Relaxed structures: Ba3SnCl2

Films of Ba3SnCl2 were cut with (001), (010) or (100) faces. Each has the bulk's composition, and bare surfaces. Indices refer to the conventional cell of the ordered crystal (Immm). The in-plane lattice was held at the bulk's, and all atoms relaxed.

Ba3SnCl2 (Immm), relaxed in PBEsol (GPAW):
{"group": "Immm", "cell": {"a": 4.765, "b": 6.646, "c": 13.734}, "sites": [["Ba", "2a", 0, 0, 0], ["Ba", "4i", 0, 0, 0.3271], ["Cl", "4j", 0, 0.5, 0.3356], ["Sn", "2d", 0, 0.5, 0]]}

Ba3SnCl2 (Immm), relaxed in LDA (SIESTA):
{"group": "Immm", "cell": {"a": 4.823, "b": 6.518, "c": 13.108}, "sites": [["Ba", "2a", 0, 0, 0], ["Ba", "4i", 0, 0, 0.3253], ["Cl", "4j", 0, 0.5, 0.339], ["Sn", "2d", 0, 0.5, 0]]}

The (001) surface of Ba3SnCl2 (Immm), 13.7 Å film, relaxed in r2SCAN (VASP):
12
Lattice="6.7522 0 0 0 4.9396 0 0 0 24.5803" pbc="T T F"
Cl 3.376 0 6.632
Ba 0 0 6.669
Ba 3.376 2.47 8.678
Sn 0 2.47 8.89
Cl 3.376 0 11.111
Ba 0 0 11.206
Ba 3.376 2.47 13.375
Cl 0 2.47 13.47
Sn 3.376 0 15.69
Ba 0 0 15.902
Cl 0 2.47 17.948
Ba 3.376 2.47 17.911

The (001) surface of Ba3SnCl2 (Immm), 13.7 Å film, relaxed in PBEsol (GPAW):
12
Lattice="6.6473 0 0 0 4.7642 0 0 0 24.5803" pbc="T T F"
Ba 0 0 6.654
Cl 3.324 0 6.653
Ba 3.324 2.382 8.733
Sn 0 2.382 8.914
Cl 3.324 0 11.109
Ba 0 0 11.259
Ba 3.324 2.382 13.321
Cl 0 2.382 13.471
Sn 3.324 0 15.666
Ba 0 0 15.847
Cl 0 2.382 17.927
Ba 3.324 2.382 17.927

The (001) surface of Ba3SnCl2 (Immm), 13.7 Å film, relaxed in LDA (SIESTA):
12
Lattice="6.5179 0 0 0 4.8232 0 0 0 24.5803" pbc="T T F"
Cl 3.259 0 6.861
Ba 0 0 6.957
Ba 3.259 2.412 8.872
Sn 0 2.412 9.152
Cl 3.259 0 11.066
Ba 0 0 11.405
Ba 3.259 2.412 13.175
Cl 0 2.412 13.515
Sn 3.259 0 15.429
Ba 0 0 15.708
Ba 3.259 2.412 17.623
Cl 0 2.412 17.719

The (010) surface of Ba3SnCl2 (Immm), 9.9 Å film, relaxed in r2SCAN (VASP):
18
Lattice="13.8834 0 0 0 4.9396 0 0 0 19.6325" pbc="T T F"
Ba 2.255 2.47 6.442
Ba 11.629 2.47 6.442
Sn 0 0 6.47
Cl 4.86 0 6.471
Cl 9.024 0 6.471
Ba 6.942 2.47 6.591
Ba 0 0 9.816
Ba 4.567 0 9.816
Ba 9.317 0 9.816
Cl 2.346 2.47 9.816
Sn 6.942 2.47 9.816
Cl 11.538 2.47 9.816
Ba 6.942 2.47 13.042
Sn 0 0 13.162
Cl 4.86 0 13.161
Cl 9.024 0 13.161
Ba 2.255 2.47 13.19
Ba 11.629 2.47 13.19

The (010) surface of Ba3SnCl2 (Immm), 9.9 Å film, relaxed in PBEsol (GPAW):
18
Lattice="13.7366 0 0 0 4.7642 0 0 0 19.6325" pbc="T T F"
Sn 0 0 6.483
Cl 4.754 0 6.483
Cl 8.983 0 6.483
Ba 2.347 2.382 6.548
Ba 11.389 2.382 6.548
Ba 6.868 2.382 6.622
Ba 0 0 9.816
Ba 4.497 0 9.816
Ba 9.239 0 9.816
Cl 2.27 2.382 9.816
Sn 6.868 2.382 9.816
Cl 11.467 2.382 9.816
Ba 6.868 2.382 13.01
Sn 0 0 13.15
Cl 4.754 0 13.15
Cl 8.983 0 13.15
Ba 2.347 2.382 13.085
Ba 11.389 2.382 13.085

The (010) surface of Ba3SnCl2 (Immm), 9.9 Å film, relaxed in LDA (SIESTA):
18
Lattice="13.1073 0 0 0 4.8232 0 0 0 19.6325" pbc="T T F"
Sn 0 0 6.555
Cl 4.549 0 6.557
Cl 8.558 0 6.557
Ba 2.24 2.412 6.638
Ba 10.868 2.412 6.638
Ba 6.554 2.412 6.66
Ba 0 0 9.816
Ba 4.242 0 9.816
Ba 8.865 0 9.816
Cl 2.122 2.412 9.816
Sn 6.554 2.412 9.816
Cl 10.985 2.412 9.816
Ba 2.24 2.412 12.994
Ba 6.554 2.412 12.972
Ba 10.868 2.412 12.994
Sn 0 0 13.078
Cl 4.549 0 13.075
Cl 8.558 0 13.075

The (100) surface of Ba3SnCl2 (Immm), 9.5 Å film, relaxed in r2SCAN (VASP):
24
Lattice="13.8834 0 0 0 6.7522 0 0 0 20.1373" pbc="T T F"
Sn 6.942 0 6.32
Ba 6.942 3.376 6.509
Ba 2.516 3.376 6.575
Ba 11.368 3.376 6.575
Cl 2.307 0 6.7
Cl 11.576 0 6.7
Sn 0 3.376 8.655
Ba 0 0 8.753
Ba 4.68 0 8.796
Ba 9.203 0 8.796
Cl 4.616 3.376 8.87
Cl 9.267 3.376 8.87
Cl 2.325 0 11.268
Cl 11.558 0 11.268
Ba 2.262 3.376 11.341
Ba 11.622 3.376 11.341
Ba 6.942 3.376 11.384
Sn 6.942 0 11.483
Cl 4.635 3.376 13.437
Cl 9.249 3.376 13.437
Ba 0 0 13.629
Ba 4.426 0 13.562
Ba 9.457 0 13.562
Sn 0 3.376 13.817

The (100) surface of Ba3SnCl2 (Immm), 9.5 Å film, relaxed in PBEsol (GPAW):
24
Lattice="13.7366 0 0 0 6.6473 0 0 0 20.1373" pbc="T T F"
Sn 6.868 0 6.397
Ba 2.484 3.324 6.63
Ba 6.868 3.324 6.629
Ba 11.252 3.324 6.63
Cl 2.26 0 6.699
Cl 11.476 0 6.699
Sn 0 3.324 8.731
Ba 0 0 8.772
Ba 4.57 0 8.821
Ba 9.166 0 8.821
Cl 4.562 3.324 8.886
Cl 9.175 3.324 8.886
Cl 2.306 0 11.252
Cl 11.43 0 11.252
Ba 2.298 3.324 11.316
Ba 11.439 3.324 11.316
Sn 6.868 0 11.406
Ba 6.868 3.324 11.365
Cl 4.608 3.324 13.439
Cl 9.129 3.324 13.439
Ba 0 0 13.508
Ba 4.384 0 13.508
Ba 9.353 0 13.508
Sn 0 3.324 13.74

The (100) surface of Ba3SnCl2 (Immm), 9.5 Å film, relaxed in LDA (SIESTA):
24
Lattice="13.1073 0 0 0 6.5179 0 0 0 20.1373" pbc="T T F"
Sn 6.554 0 6.391
Cl 2.114 0 6.608
Cl 10.993 0 6.608
Ba 2.428 3.259 6.624
Ba 6.554 3.259 6.635
Ba 10.679 3.259 6.624
Sn 0 3.259 8.75
Ba 0 0 8.791
Ba 4.309 0 8.825
Ba 8.798 0 8.825
Cl 4.4 3.259 8.915
Cl 8.707 3.259 8.915
Cl 2.153 0 11.222
Cl 10.954 0 11.222
Ba 2.244 3.259 11.313
Ba 6.554 3.259 11.346
Ba 10.863 3.259 11.313
Sn 6.554 0 11.388
Ba 0 0 13.503
Ba 4.125 0 13.513
Ba 8.982 0 13.513
Cl 4.439 3.259 13.529
Cl 8.668 3.259 13.529
Sn 0 3.259 13.747
